Relaxed structures: P-4m2 InGaAs2(100) [zincblende (110)] on P4mm BaTiO3(100)

2 cells of InGaAs2(100) on 3 of BaTiO3(100), with [010] along [001]; the film is strained by +0.6% and −2.2% in the plane and +0.4% along its normal. The learned potential PET-MAD placed the film on the substrate, for up to three pairs of terminations. DFT then relaxed up to 6 Å on each side of the interface, with the rest of the substrate held and the rest of the film rigid, and the same atoms of each slab alone.

The strained slab of P-4m2 InGaAs2(100) [zincblende (110)] alone (24 As, 12 Ga and 12 In atoms), relaxed in r2SCAN+rVV10:
48
Lattice="0 4.0379 0 -11.9285 0 0 0 0 38.4" pbc="T T F"
As -8.494 1.923 7.551
As -2.529 1.922 7.551
In -7.056 3.942 8.204
In -1.091 3.942 8.204
Ga -9.603 1.925 9.758
Ga -3.638 1.926 9.757
As -11.005 3.944 9.816
As -5.041 3.945 9.816
As -8.288 1.93 11.883
As -2.324 1.931 11.883
In -6.64 3.949 11.911
In -0.675 3.949 11.911
Ga -9.616 1.926 13.964
Ga -3.652 1.926 13.964
As -11.008 3.944 13.964
As -5.044 3.944 13.964
As -8.263 1.944 16.036
As -2.298 1.944 16.036
In -6.63 3.964 16.036
In -0.666 3.964 16.036
Ga -9.616 1.926 18.108
Ga -3.652 1.926 18.108
As -11.008 3.944 18.107
As -5.044 3.944 18.107
As -8.263 1.944 20.179
As -2.298 1.944 20.179
In -6.63 3.964 20.179
In -0.666 3.964 20.179
Ga -9.616 1.926 22.251
Ga -3.652 1.926 22.251
As -11.008 3.944 22.25
As -5.044 3.944 22.25
As -8.263 1.944 24.322
As -2.298 1.944 24.322
In -6.63 3.964 24.322
In -0.666 3.964 24.322
Ga -9.638 1.941 26.358
Ga -3.674 1.941 26.358
As -11.043 3.959 26.43
As -5.078 3.959 26.43
As -8.246 1.944 28.401
As -2.282 1.944 28.401
In -6.599 3.963 28.611
In -0.635 3.963 28.611
Ga -10.014 1.946 30.063
Ga -4.049 1.946 30.063
As -11.128 3.966 30.849
As -5.164 3.966 30.849

The interface (24 As, 15 Ba, 12 Ga, 12 In, 45 O and 15 Ti atoms), relaxed in r2SCAN+rVV10:
123
Lattice="0 4.0379 0 -11.9285 0 0 0 0 57.6" pbc="T T F"
O -9.947 1.968 7.12
O -5.971 1.968 7.12
O -1.995 1.968 7.12
Ba -11.919 0.02 7.165
Ba -7.943 0.02 7.165
Ba -3.966 0.02 7.165
O -7.961 1.98 9.031
O -3.985 1.98 9.031
O -0.009 1.98 9.031
Ti -9.925 2.074 9.013
Ti -5.949 2.074 9.013
Ti -1.972 2.074 9.013
O -9.943 3.969 9.023
O -5.966 3.969 9.023
O -1.99 3.969 9.023
Ba -11.925 0.014 11.07
Ba -7.949 0.014 11.07
Ba -3.973 0.014 11.07
O -9.943 1.972 11.06
O -5.966 1.972 11.06
O -1.99 1.972 11.06
O -7.952 1.974 13.031
O -3.976 1.974 13.031
O 0 1.974 13.031
Ti -9.94 2.087 13.031
Ti -5.964 2.087 13.031
Ti -1.988 2.087 13.031
O -9.94 3.953 13.031
O -5.964 3.953 13.031
O -1.988 3.953 13.031
Ba -7.952 0.013 15.019
Ba -3.976 0.013 15.019
Ba 0 0.013 15.019
O -9.94 1.974 15.019
O -5.964 1.974 15.019
O -1.988 1.974 15.019
O -7.952 1.974 17.007
O -3.976 1.974 17.007
O 0 1.974 17.007
Ti -9.94 2.087 17.007
Ti -5.964 2.087 17.007
Ti -1.988 2.087 17.007
O -9.94 3.953 17.007
O -5.964 3.953 17.007
O -1.988 3.953 17.007
Ba -7.952 0.013 18.995
Ba -3.976 0.013 18.995
Ba 0 0.013 18.995
O -9.94 1.974 18.995
O -5.964 1.974 18.995
O -1.988 1.974 18.995
Ti -6.002 2.099 20.934
O -11.912 1.968 20.976
O -7.885 1.967 20.993
O -3.96 1.966 20.974
Ti -10.021 2.091 21.005
Ti -2.024 2.099 20.99
O -9.931 3.942 20.98
O -5.945 3.947 21.005
O -1.992 3.941 20.986
O -9.94 1.96 22.942
Ba -3.962 0.017 22.985
O -5.874 2.003 23.043
O -1.983 1.953 22.95
Ba -8.016 4.03 22.976
Ba -0.03 0.019 23.079
O -7.807 1.961 24.733
Ti -6.03 2.024 24.879
O -3.996 1.979 24.923
Ti -10.046 2.118 24.936
Ti -2.147 2.138 24.919
O -9.89 3.909 24.925
O -2.03 3.91 24.906
O -11.849 1.969 24.996
O -6.09 3.964 25.509
Ga -7.113 3.96 27.206
As -8.524 1.938 27.265
As -2.01 1.87 27.539
Ga -0.876 3.887 28.157
As -5.551 3.948 29.314
In -3.898 1.927 29.403
In -9.585 1.919 29.611
As -11.186 3.936 29.872
As -2.293 1.922 31.557
Ga -6.687 3.938 31.569
As -8.06 1.918 31.688
Ga -0.88 3.941 31.716
In -9.737 1.916 33.708
In -3.773 1.916 33.708
As -11.369 3.936 33.708
As -5.405 3.936 33.708
As -8.151 1.936 35.779
As -2.187 1.936 35.779
Ga -6.759 3.954 35.78
Ga -0.795 3.954 35.78
In -9.737 1.916 37.851
In -3.773 1.916 37.851
As -11.369 3.936 37.851
As -5.405 3.936 37.851
As -8.151 1.936 39.922
As -2.187 1.936 39.922
Ga -6.759 3.954 39.923
Ga -0.795 3.954 39.923
In -9.737 1.916 41.994
In -3.773 1.916 41.994
As -11.369 3.936 41.994
As -5.405 3.936 41.994
As -8.151 1.936 44.066
As -2.187 1.936 44.066
Ga -6.759 3.954 44.066
Ga -0.795 3.954 44.066
In -9.747 1.933 46.118
In -3.783 1.933 46.118
As -11.395 3.953 46.147
As -5.43 3.953 46.147
As -8.147 1.93 48.213
As -2.183 1.93 48.213
Ga -6.745 3.949 48.272
Ga -0.781 3.949 48.272
In -10.162 1.927 49.825
In -4.198 1.927 49.825
As -11.6 3.946 50.479
As -5.636 3.946 50.479

The strained slab of P-4m2 InGaAs2(100) [zincblende (110)] alone (24 As, 12 Ga and 12 In atoms), relaxed in r2SCAN+rVV10:
48
Lattice="0 4.0379 0 -11.9285 0 0 0 0 38.4" pbc="T T F"
As -8.279 1.924 7.551
As -2.314 1.924 7.551
Ga -7.172 3.942 8.352
Ga -1.208 3.942 8.352
In -9.714 1.925 9.788
In -3.749 1.925 9.788
As -11.354 3.944 10.001
As -5.39 3.944 10.001
As -8.19 1.926 11.963
As -2.226 1.926 11.963
Ga -6.786 3.946 12.046
Ga -0.822 3.946 12.046
In -9.745 1.922 14.078
In -3.78 1.922 14.078
As -11.377 3.942 14.078
As -5.413 3.942 14.078
As -8.159 1.942 16.15
As -2.195 1.942 16.15
Ga -6.766 3.96 16.15
Ga -0.802 3.96 16.15
In -9.745 1.922 18.221
In -3.78 1.922 18.221
As -11.377 3.942 18.222
As -5.413 3.942 18.222
As -8.159 1.942 20.293
As -2.195 1.942 20.293
Ga -6.766 3.96 20.293
Ga -0.802 3.96 20.293
In -9.745 1.922 22.365
In -3.78 1.922 22.365
As -11.377 3.942 22.365
As -5.413 3.942 22.365
As -8.159 1.942 24.436
As -2.195 1.942 24.436
Ga -6.766 3.96 24.436
Ga -0.802 3.96 24.436
In -9.755 1.939 26.488
In -3.79 1.939 26.488
As -11.402 3.959 26.518
As -5.438 3.959 26.518
As -8.155 1.936 28.583
As -2.191 1.936 28.583
Ga -6.753 3.955 28.643
Ga -0.788 3.955 28.643
In -10.17 1.934 30.195
In -4.206 1.934 30.195
As -11.608 3.952 30.849
As -5.644 3.952 30.849

The interface (24 As, 15 Ba, 12 Ga, 12 In, 45 O and 15 Ti atoms), relaxed in r2SCAN+rVV10:
123
Lattice="0 4.0379 0 -11.9285 0 0 0 0 57.6" pbc="T T F"
O -11.832 1.929 6.598
O -7.856 1.929 6.598
O -3.88 1.929 6.598
O -9.893 3.887 6.62
O -5.917 3.887 6.62
O -1.941 3.887 6.62
Ti -10.016 2.096 6.731
Ti -6.04 2.096 6.731
Ti -2.064 2.096 6.731
Ba -7.971 0.009 8.531
Ba -3.995 0.009 8.531
Ba -0.019 0.009 8.531
O -9.918 1.966 8.611
O -5.942 1.966 8.611
O -1.965 1.966 8.611
O -11.88 1.962 10.598
O -7.904 1.962 10.598
O -3.928 1.962 10.598
Ti -10.009 2.101 10.616
Ti -6.033 2.101 10.616
Ti -2.057 2.101 10.616
O -9.921 3.935 10.601
O -5.945 3.935 10.601
O -1.969 3.935 10.601
Ba -7.952 0.013 12.584
Ba -3.976 0.013 12.584
Ba 0 0.013 12.584
O -9.94 1.974 12.584
O -5.964 1.974 12.584
O -1.988 1.974 12.584
O -7.952 1.974 14.572
O -3.976 1.974 14.572
O 0 1.974 14.572
Ti -9.94 2.087 14.572
Ti -5.964 2.087 14.572
Ti -1.988 2.087 14.572
O -9.94 3.953 14.572
O -5.964 3.953 14.572
O -1.988 3.953 14.572
Ba -7.952 0.013 16.56
Ba -3.976 0.013 16.56
Ba 0 0.013 16.56
O -9.94 1.974 16.56
O -5.964 1.974 16.56
O -1.988 1.974 16.56
O -7.952 1.974 18.548
O -3.976 1.974 18.548
O 0 1.974 18.548
Ti -9.94 2.087 18.548
Ti -5.964 2.087 18.548
Ti -1.988 2.087 18.548
O -9.94 3.953 18.548
O -5.964 3.953 18.548
O -1.988 3.953 18.548
Ba -7.959 0.011 20.511
Ba -3.974 0.012 20.516
Ba -0.002 0.011 20.518
O -9.941 1.975 20.509
O -5.959 1.974 20.509
O -1.983 1.976 20.517
O -11.919 1.98 22.548
O -7.948 1.983 22.528
O -3.965 1.984 22.544
O -5.968 3.972 22.535
Ti -9.957 2.072 22.573
Ti -5.986 2.075 22.562
Ti -1.994 2.076 22.583
O -9.941 3.974 22.55
O -1.977 3.971 22.558
Ba -7.954 0.017 24.418
Ba -3.995 0.016 24.406
O -5.981 1.976 24.446
Ba -11.922 0.018 24.456
O -9.929 1.977 24.452
O -1.967 1.975 24.474
As -9.567 0.042 27.696
As -3.525 0.045 27.802
Ga -8.445 2.061 28.479
Ga -2.402 2.064 28.527
In -10.93 0.044 29.978
In -5.019 0.044 29.982
As -6.664 2.063 30.138
As -0.64 2.063 30.182
As -9.418 0.045 32.141
As -3.47 0.045 32.133
Ga -8.019 2.063 32.209
Ga -2.063 2.063 32.212
In -10.986 0.049 34.248
In -5.021 0.049 34.248
As -6.654 2.067 34.248
As -0.689 2.067 34.248
As -9.4 0.028 36.319
As -3.435 0.028 36.319
Ga -8.007 2.049 36.32
Ga -2.043 2.049 36.32
In -10.986 0.049 38.391
In -5.021 0.049 38.391
As -6.654 2.067 38.391
As -0.689 2.067 38.391
As -9.4 0.028 40.463
As -3.435 0.028 40.463
Ga -8.007 2.049 40.463
Ga -2.043 2.049 40.463
In -10.986 0.049 42.534
In -5.021 0.049 42.534
As -6.654 2.067 42.535
As -0.689 2.067 42.535
As -9.4 0.028 44.606
As -3.435 0.028 44.606
Ga -8.007 2.049 44.606
Ga -2.043 2.049 44.606
In -10.995 0.031 46.658
In -5.031 0.031 46.658
As -6.679 2.05 46.687
As -0.715 2.05 46.687
As -9.396 0.034 48.753
As -3.432 0.034 48.753
Ga -7.994 2.053 48.812
Ga -2.029 2.053 48.812
In -11.411 0.037 50.365
In -5.447 0.037 50.365
As -6.885 2.057 51.019
As -0.92 2.057 51.019
